Relaxed crystal structures

TiVSb (P63/mmc), relaxed in PBE:
{"group": "P6_3/mmc", "cell": {"a": 4.68, "c": 5.443}, "sites": [["V", "2a", 0, 0, 0], ["Sb", "2c", "1/3", "2/3", 0.25], ["Ti", "2d", "1/3", "2/3", 0.75]]}

NdTi3Sb4 (Fmmm), relaxed in PBE:
{"group": "Fmmm", "cell": {"a": 5.816, "b": 10.136, "c": 24.436}, "sites": [["Nd", "8i", 0, 0, 0.3048], ["Ti", "8i", 0, 0, 0.0914], ["Ti", "16j", 0.25, 0.25, 0.0943], ["Sb", "8h", 0, 0.1697, 0], ["Sb", "16m", 0, 0.16, 0.1868], ["Sb", "8i", 0, 0, 0.4339]]}

ScTiSb (I4/mmm), relaxed in PBE:
{"group": "I4/mmm", "cell": {"a": 4.046, "c": 15.448}, "sites": [["Ti", "4c", 0, 0.5, 0], ["Sc", "4e", 0, 0, 0.3262], ["Sb", "4e", 0, 0, 0.1336]]}

ZrTiSb (I4/mmm), relaxed in PBE:
{"group": "I4/mmm", "cell": {"a": 3.99, "c": 15.62}, "sites": [["Ti", "4c", 0, 0.5, 0], ["Zr", "4e", 0, 0, 0.3211], ["Sb", "4e", 0, 0, 0.1304]]}

Zr2Sb (I4/mmm), relaxed in PBE:
{"group": "I4/mmm", "cell": {"a": 4.141, "c": 15.927}, "sites": [["Zr", "4c", 0, 0.5, 0], ["Zr", "4e", 0, 0, 0.3234], ["Sb", "4e", 0, 0, 0.1387]]}

Ti2Sb (Cmce), relaxed in PBE:
{"group": "Cmce", "cell": {"a": 14.718, "b": 5.574, "c": 5.573}, "sites": [["Ti", "8f", 0, 0.2884, 0.2114], ["Ti", "8d", 0.33, 0, 0], ["Sb", "8d", 0.1395, 0, 0]]}

TiNbSb (I4/mmm), relaxed in PBE:
{"group": "I4/mmm", "cell": {"a": 4.044, "c": 14.447}, "sites": [["Nb", "4c", 0, 0.5, 0], ["Ti", "4e", 0, 0, 0.3411], ["Sb", "4e", 0, 0, 0.1472]]}

Ti4Sb3 (I-43d), relaxed in PBE:
{"group": "I-43d", "cell": {"a": 8.215}, "sites": [["Ti", "16c", 0.0815, 0.0815, 0.0815], ["Sb", "12a", 0.375, 0, 0.25]]}

Ti3NbSb2 (Immm), relaxed in PBE:
{"group": "Immm", "cell": {"a": 3.822, "b": 4.166, "c": 14.504}, "sites": [["Nb", "2d", 0.5, 0, 0.5], ["Ti", "2b", 0, 0.5, 0.5], ["Ti", "4i", 0, 0, 0.337], ["Sb", "4i", 0, 0, 0.1447]]}

TiVSb (I4/mmm), relaxed in PBE:
{"group": "I4/mmm", "cell": {"a": 3.959, "c": 13.754}, "sites": [["V", "4c", 0, 0.5, 0], ["Ti", "4e", 0, 0, 0.3467], ["Sb", "4e", 0, 0, 0.141]]}

TiTaSb (I4/mmm), relaxed in PBE:
{"group": "I4/mmm", "cell": {"a": 4.052, "c": 14.391}, "sites": [["Ta", "4c", 0, 0.5, 0], ["Ti", "4e", 0, 0, 0.3428], ["Sb", "4e", 0, 0, 0.1478]]}

TiMnSb2 (P-3m1), relaxed in PBE:
{"group": "P-3m1", "cell": {"a": 3.994, "c": 6.147}, "sites": [["Ti", "1a", 0, 0, 0], ["Mn", "1b", 0, 0, 0.5], ["Sb", "2d", "1/3", "2/3", 0.2635]]}
